Relaxed structures from a DFT study of an O vacancy near the interface of orthorhombic Hf0.5Zr0.5O2(100) on amorphous SiO2

They can include metastable forms and reference structures, such as a clean host or a free molecule. Learned potentials proposed many of the starting structures, and made any amorphous part.

A periodic cell (Hf50O347Si74Zr50), relaxed in HSE06:
521
Lattice="11.3553 11.343 0 -11.2586 11.343 0 0 0 25.8547" pbc="T T T"
O -1.612 7.97 0.012
O -1.56 19.324 0.032
O -0.104 10.248 0.056
O -0.043 21.588 0.07
O 2.885 5.99 0.167
O -6.341 7.644 0.245
O 4.959 7.64 0.239
O -4.51 12.407 0.186
O 6.799 12.397 0.18
O 2.94 17.339 0.161
O 0.352 6.772 0.318
O -4.029 8.846 0.264
O 7.273 8.84 0.254
O -1.941 13.231 0.289
O 9.368 13.219 0.284
O 0.407 18.125 0.326
O -8.841 10.921 0.393
O 2.454 10.912 0.377
O -6.353 15.475 0.415
O 4.958 15.476 0.412
Zr -2.188 4.114 0.963
Hf 1.098 4.966 0.963
Zr -8.84 13.174 0.966
Zr 2.463 13.172 0.963
Zr -2.138 15.468 0.961
Hf 1.152 16.316 0.963
Hf -7.739 9.287 1.067
Hf 3.561 9.282 1.053
Zr -0.011 8.585 1.203
Zr 0.041 19.929 1.223
Zr 4.651 5.836 1.308
Zr -4.47 10.688 1.293
Zr 6.838 10.68 1.289
Zr 4.701 17.177 1.309
Hf -3.076 7.391 1.405
Hf -0.795 11.943 1.445
Hf -5.34 14.125 1.375
Hf 5.968 14.121 1.369
Hf -3.028 18.739 1.41
Hf 10.514 11.941 1.451
O -2.514 10.749 1.758
O 8.796 10.745 1.758
O -7.014 12.962 1.799
O 4.292 12.96 1.788
O -0.394 3.705 1.857
O -4.713 6.204 1.879
O 1.86 8.455 1.888
O -0.344 15.058 1.852
O -4.665 17.548 1.879
O 1.916 19.805 1.897
O -5.988 10.094 2.416
O 5.317 10.092 2.408
O -3.566 14.672 2.44
O 2.067 14.749 2.449
O 7.738 14.669 2.439
O 0.932 1.092 2.478
O 2.019 3.405 2.45
O 0.979 12.436 2.464
O -2.418 5.609 2.595
O -1.401 7.93 2.562
O -2.368 16.956 2.596
O -1.356 19.275 2.575
O 3.205 5.587 2.664
O -7.148 7.92 2.671
O 4.155 7.92 2.663
O -0.276 10.229 2.694
O 3.248 16.932 2.661
O -0.228 21.575 2.708
O -4.78 12.369 2.756
O 6.525 12.367 2.752
O 0.706 6.152 2.938
O 0.755 17.506 2.941
O -3.819 8.697 2.962
O 7.486 8.704 2.957
O 3.014 10.753 3.036
O -5.962 15.394 3.008
O 5.342 15.397 3.004
O -1.512 1.629 3.115
O -8.291 10.753 3.056
O -1.463 12.976 3.109
Zr 0.258 2.849 3.629
Zr 2.422 7.33 3.62
Zr -6.664 11.858 3.629
Zr 4.64 11.856 3.619
Zr 0.307 14.195 3.624
Zr 2.473 18.676 3.628
Zr -4.247 5.121 3.66
Zr -2.038 9.697 3.727
Zr 9.268 9.699 3.737
Zr -4.196 16.464 3.66
Hf 3.432 4.082 4.026
Hf -1 6.302 4.022
Hf -5.654 8.598 3.973
Hf 5.651 8.599 3.966
Hf -10.05 10.887 4.003
Hf 1.258 10.885 3.988
Hf -3.304 13.16 4.028
Hf 7.999 13.158 4.031
Hf 3.479 15.428 4.025
Hf -0.949 17.648 4.028
O -0.955 4.249 4.532
O -5.466 6.545 4.481
O 5.841 6.544 4.477
O 1.263 8.801 4.507
O -3.193 11.11 4.536
O 8.109 11.11 4.535
O -7.742 13.34 4.484
O 3.566 13.343 4.47
O -0.904 15.594 4.53
O 1.311 20.146 4.515
O -6.235 10.352 5.04
O 5.073 10.352 5.03
O 0.566 12.632 5.032
O 0.516 1.292 5.058
O 2.762 5.823 5.123
O -1.728 8.098 5.055
O -3.951 14.909 5.064
O 7.355 14.909 5.064
O 2.81 17.167 5.125
O -1.679 19.444 5.063
O 1.688 3.556 5.234
O -2.827 5.83 5.226
O 1.737 14.901 5.239
O -2.776 17.174 5.228
O -7.348 8.088 5.276
O 3.959 8.086 5.267
O -0.582 10.383 5.276
O -5.053 12.642 5.348
O 6.252 12.644 5.347
O -0.534 21.728 5.291
O 0.195 6.542 5.714
O -4.328 8.835 5.668
O 6.979 8.834 5.664
O -8.83 11.104 5.735
O 2.485 11.102 5.715
O -6.56 15.618 5.712
O 4.745 15.62 5.713
O 0.244 17.887 5.721
O -2.073 13.381 5.756
O 9.228 13.375 5.764
Zr -2.195 4.088 6.305
Zr 4.584 6.354 6.283
Zr 0.082 8.637 6.272
Zr -4.442 10.895 6.292
Zr 6.861 10.896 6.292
Zr -8.946 13.153 6.299
Zr 2.362 13.15 6.288
Zr -2.143 15.433 6.306
Zr 4.628 17.696 6.29
Zr 0.129 19.981 6.285
Hf -3.182 7.436 6.595
Hf -7.657 9.69 6.624
Hf 3.655 9.689 6.614
Hf -0.886 11.984 6.615
Hf 10.418 11.985 6.634
Hf -3.131 18.782 6.596
Hf 1.367 5.145 6.656
Hf -5.392 14.233 6.666
Hf 5.909 14.232 6.668
Hf 1.418 16.491 6.667
O -4.879 6.258 7.118
O 1.927 8.58 7.133
O -4.827 17.6 7.113
O 1.976 19.921 7.139
O -0.357 3.995 7.178
O -2.623 10.857 7.184
O 8.681 10.855 7.181
O -7.119 13.107 7.2
O 4.182 13.11 7.194
O -0.309 15.349 7.182
O 0.835 1.151 7.647
O -1.411 7.971 7.639
O 0.88 12.493 7.598
O -1.362 19.316 7.643
O 3.152 5.672 7.69
O -5.9 10.257 7.662
O 5.408 10.251 7.652
O -3.625 14.795 7.72
O 7.676 14.795 7.722
O 3.198 17.026 7.698
O -2.533 5.706 7.843
O -0.268 10.232 7.829
O 1.995 3.408 7.927
O -7.032 8.003 7.878
O 4.273 7.997 7.868
O 2.038 14.759 7.947
O -2.48 17.051 7.85
O -0.226 21.581 7.852
O -4.727 12.519 7.982
O 6.565 12.524 7.982
O 0.764 6.29 8.333
O -3.785 8.594 8.321
O 7.523 8.589 8.32
O 0.813 17.641 8.345
O -1.527 1.776 8.432
O -8.242 10.841 8.388
O 3.073 10.841 8.369
O -1.476 13.127 8.42
O -6.002 15.328 8.411
O 5.295 15.328 8.421
Zr -4.366 5.241 8.919
Zr 2.504 7.45 8.881
Zr -2.078 9.75 8.887
Zr 9.216 9.758 8.9
Zr -4.313 16.586 8.916
Zr 2.557 18.798 8.889
Zr 0.183 2.904 8.957
Zr -6.498 11.987 8.954
Zr 4.793 11.999 8.963
Zr 0.234 14.245 8.956
Hf 1.226 10.839 9.149
Hf -1.092 6.433 9.178
Hf -10.092 10.854 9.177
Hf -1.042 17.787 9.184
Hf 3.43 4.08 9.327
Hf -5.6 8.725 9.301
Hf 5.707 8.722 9.289
Hf -3.314 13.291 9.351
Hf 7.978 13.29 9.35
Hf 3.48 15.404 9.359
O -5.599 6.637 9.691
O 5.706 6.63 9.682
O 1.222 8.788 9.652
O 1.268 20.141 9.655
O -0.987 4.375 9.815
O -0.918 15.732 9.844
O 8.284 11.299 9.948
O -2.991 11.301 9.974
O -7.701 13.327 9.999
O 3.593 13.333 10.001
O 0.692 12.577 10.107
O 0.595 1.243 10.213
O 2.739 5.846 10.243
O -1.693 8.171 10.227
O 5.177 10.488 10.242
O -1.641 19.519 10.228
O -6.13 10.494 10.259
O 2.783 17.197 10.261
O -2.885 5.993 10.4
O -0.581 10.393 10.364
O -3.939 15.074 10.404
O 7.352 15.074 10.41
O -2.832 17.344 10.408
O -0.547 21.742 10.396
O 3.902 8.22 10.546
O 1.628 3.554 10.578
O -7.406 8.238 10.56
O -5.049 12.824 10.626
O 6.245 12.824 10.629
O 1.664 14.903 10.636
O -4.264 8.986 10.938
O 7.039 8.986 10.933
O 0.016 6.564 11.005
O -6.581 15.675 11.03
O 0.082 17.944 11.024
O -2.158 2.238 11.14
O -9.061 10.875 11.118
O 2.28 10.868 11.117
O -2.083 13.583 11.137
O 4.714 15.684 11.052
Zr 4.449 6.421 11.446
Zr 0.136 8.677 11.444
Zr 0.205 20.037 11.448
Zr -2.261 4.301 11.5
Zr -9.018 12.929 11.488
Zr 2.232 12.91 11.518
Zr -2.21 15.65 11.495
Zr 4.502 17.791 11.457
Zr -4.542 10.987 11.682
Zr 6.748 10.997 11.674
Hf -1.257 11.778 11.663
Hf 10.066 11.816 11.683
Hf 1.196 5.237 11.849
Hf -3.067 7.578 11.834
Hf -3.009 18.949 11.839
Hf 1.278 16.621 11.856
O 6.388 6.423 12.142
Hf -5.35 14.41 12.092
Hf 5.954 14.42 12.106
O -4.921 6.416 12.153
O 1.826 8.264 12.278
Hf 3.359 9.52 12.313
O 1.883 19.67 12.315
Hf -7.941 9.591 12.361
O -0.439 3.943 12.459
O -0.399 15.351 12.533
O -2.834 11.159 12.597
O 8.472 11.158 12.563
O 0.327 12.847 12.604
O 2.986 5.797 12.812
O 3.038 17.202 12.83
O -1.411 8.209 12.875
O -0.332 10.349 12.941
O -7.786 12.197 12.944
O -1.366 19.692 12.861
O -2.519 5.827 12.993
O 3.508 12.348 12.979
O -2.465 17.203 12.992
O -0.254 21.865 13.022
O -6.066 10.384 13.115
O 5.173 10.419 13.077
O -5.173 12.634 13.12
O 6.127 12.639 13.128
Si 0.183 2.598 13.178
O 1.854 3.137 13.177
O -6.685 7.771 13.194
O 4.61 7.758 13.175
O -3.813 15.206 13.21
O 7.498 15.186 13.223
O 1.936 14.641 13.286
Si 0.327 14.226 13.424
O -4 8.309 13.529
O 7.288 8.327 13.525
O -6.8 14.691 13.505
Si -5.192 7.273 13.571
Si 6.108 7.277 13.556
O 4.573 14.785 13.567
O 0.77 5.851 13.738
Si -6.433 11.842 13.788
Si 4.841 11.872 13.779
O 0.84 17.219 13.772
Si -0.962 9.297 14.016
Si -0.91 20.756 14.031
Si -3.492 5.182 14.146
Si -3.444 16.545 14.133
O 2.729 9.835 14.186
O -8.566 9.881 14.237
Si 3.083 3.428 14.318
Si 2.244 6.085 14.299
Si 2.313 17.496 14.326
Si 3.213 14.877 14.389
O -4.815 6.053 14.61
O -4.771 17.405 14.601
O -0.252 2.525 14.711
O 0.314 8.722 14.804
O 0.354 20.135 14.805
O -0.228 14.004 14.874
O 2.814 4.804 15.114
O -2.085 9.615 15.135
O 9.204 9.661 15.148
O 2.516 7.395 15.182
Si 1.884 8.896 15.172
O 2.941 16.26 15.167
O 2.55 18.803 15.215
Si 1.917 20.299 15.215
O -6.467 12.022 15.409
O 4.813 12.03 15.405
O -8.417 13.627 15.438
O -2.628 4.999 15.493
O 2.926 13.726 15.492
O -2.572 16.349 15.473
O -10.922 11.599 15.993
O 0.417 11.632 16.007
Si -0.248 1.75 16.115
Si -0.21 13.097 16.212
Si -7.171 13.166 16.352
Si 4.166 13.186 16.372
O -1.763 18.716 16.428
O -1.797 7.36 16.451
O 9.555 12.952 16.541
O -6.242 14.502 16.52
O 5.134 14.492 16.546
Si -2.077 8.95 16.628
O -1.764 12.901 16.608
Si -2.064 20.303 16.626
Si -1.9 5.775 16.726
O 1.799 9.518 16.685
Si -1.866 17.132 16.715
O 1.807 20.887 16.742
O -0.497 5.031 17.029
O -0.476 16.37 17.055
O 0.548 2.658 17.194
Si 0.578 10.471 17.151
Si 0.565 21.832 17.18
O 0.56 13.979 17.324
O -3.797 14.4 17.291
O 7.765 9.148 17.421
O -3.497 9.16 17.433
O -0.829 9.67 17.392
O 7.56 14.394 17.366
O -0.832 21.013 17.42
Si -5.252 14.919 17.728
Si -2.593 13.509 17.85
Si 8.789 13.496 17.846
Si 6.102 14.915 17.77
O -7.6 12.732 17.86
O 3.736 12.745 17.876
Si -0.191 3.809 18.06
O -2.661 5.563 18.121
Si -0.21 15.163 18.118
O -5.189 16.493 18.128
O -2.659 16.931 18.09
O 6.159 16.492 18.157
O 0.923 11.276 18.515
O -10.521 11.356 18.526
O -1.518 3.078 18.671
O 8.235 12.241 18.678
O -3.213 12.299 18.704
O -1.568 14.455 18.684
Si -4.205 8.914 18.899
Si 7.053 8.914 18.889
Si -3.959 5.805 19.014
O -5.727 14.09 19.028
Si -3.955 17.151 18.988
O 5.609 14.088 19.065
O -5.818 9.054 19.19
O 5.441 9.06 19.187
O 0.699 4.318 19.285
O -3.973 7.378 19.294
O 7.274 7.377 19.285
Si -7.027 13.183 19.328
Si 4.303 13.187 19.348
O 0.666 15.668 19.349
O 1.266 6.885 19.685
O 1.334 18.219 19.69
O 7.769 9.95 19.901
O -3.492 9.956 19.909
Si 0.326 10.928 19.976
O -1.222 11.267 20.029
Si -2.8 11.408 19.981
Si 8.509 11.376 20.006
O 0.657 20.697 20.033
Si 0.359 22.264 20.009
O 0.526 9.35 20.108
O -6.571 11.871 20.127
O 4.753 11.873 20.144
O 10.064 11.155 20.228
Si 1.168 5.411 20.348
O -3.846 5.06 20.436
O -8.194 8.681 20.414
O 3.066 8.708 20.411
O -7.98 13.99 20.379
O 3.345 13.995 20.391
O -3.82 16.398 20.402
Si 1.192 16.761 20.38
Si 1.534 8.211 20.578
Si -6.593 8.783 20.611
Si 4.67 8.785 20.61
Si 1.621 19.552 20.564
O 2.638 5.082 20.899
O 2.657 16.409 20.923
O -10.247 11.738 21.163
O 1.023 11.757 21.156
O -6.184 15.663 21.233
O 5.113 15.711 21.232
O -3.227 12.202 21.297
O 8 12.228 21.255
Si 3.555 3.883 21.425
O -6.075 7.447 21.367
O 5.181 7.441 21.36
Si 3.606 15.234 21.437
O 0.2 5.483 21.653
O -6.239 9.939 21.693
O 5.035 9.928 21.702
Si -6.569 11.507 21.708
Si 4.723 11.499 21.722
Si -4.678 15.944 21.688
Si 6.623 15.954 21.706
O 0.227 16.869 21.679
O 1.068 7.902 22.1
O 1.118 19.284 22.085
O -4.012 14.592 22.244
O 7.248 14.587 22.269
O -7.981 11.764 22.391
O 3.299 11.768 22.373
Si -4.001 12.998 22.43
Si 7.273 12.993 22.438
O -5.496 12.4 22.518
Si -9.556 11.967 22.588
Si 1.727 11.98 22.575
O 5.787 12.377 22.562
O -4.795 5.76 22.848
Si 0.462 6.578 22.829
O -4.754 17.104 22.819
Si 0.51 17.973 22.837
Si -5.819 7.017 22.908
Si 5.469 7.008 22.895
O 3.33 3.649 23.019
O 3.396 14.99 23.03
O 1.379 2.095 23.179
O 1.421 13.454 23.171
O -0.894 6.726 23.688
O 4.104 6.657 23.666
O -10.054 10.892 23.703
O 1.231 10.903 23.689
O 4.158 18.022 23.663
O -0.841 18.121 23.703
O -5.116 8.212 23.767
O 6.177 8.202 23.756
O -3.178 12.746 23.803
O 8.129 12.737 23.792
O 1.628 6.187 23.861
O 1.68 17.572 23.858
Si 2.49 2.833 24.143
Si 2.537 14.176 24.142
Si 2.837 6.921 24.671
Si 2.896 18.284 24.674
O -7.954 13.078 24.984
O 3.341 13.068 24.979
O 2.679 8.45 25.166
O 2.741 19.81 25.177
Si -1.105 6.428 25.283
Si -5.41 8.672 25.269
Si 5.891 8.666 25.259
Si -10.151 11.082 25.288
Si 1.143 11.086 25.275
Si -3.324 13.248 25.303
Si 7.986 13.236 25.296
Si -1.052 17.788 25.291
O 1.861 3.567 25.503
O 1.912 14.914 25.503
O -0.566 16.145 25.546
O -0.618 4.787 25.55
O 5.22 10.089 25.644
O -6.081 10.095 25.653
O -3.81 14.748 25.665
O 7.5 14.736 25.661
O 0.599 1.203 25.806
O -2.654 5.886 25.838
O 0.641 12.55 25.798
O -2.602 17.24 25.837
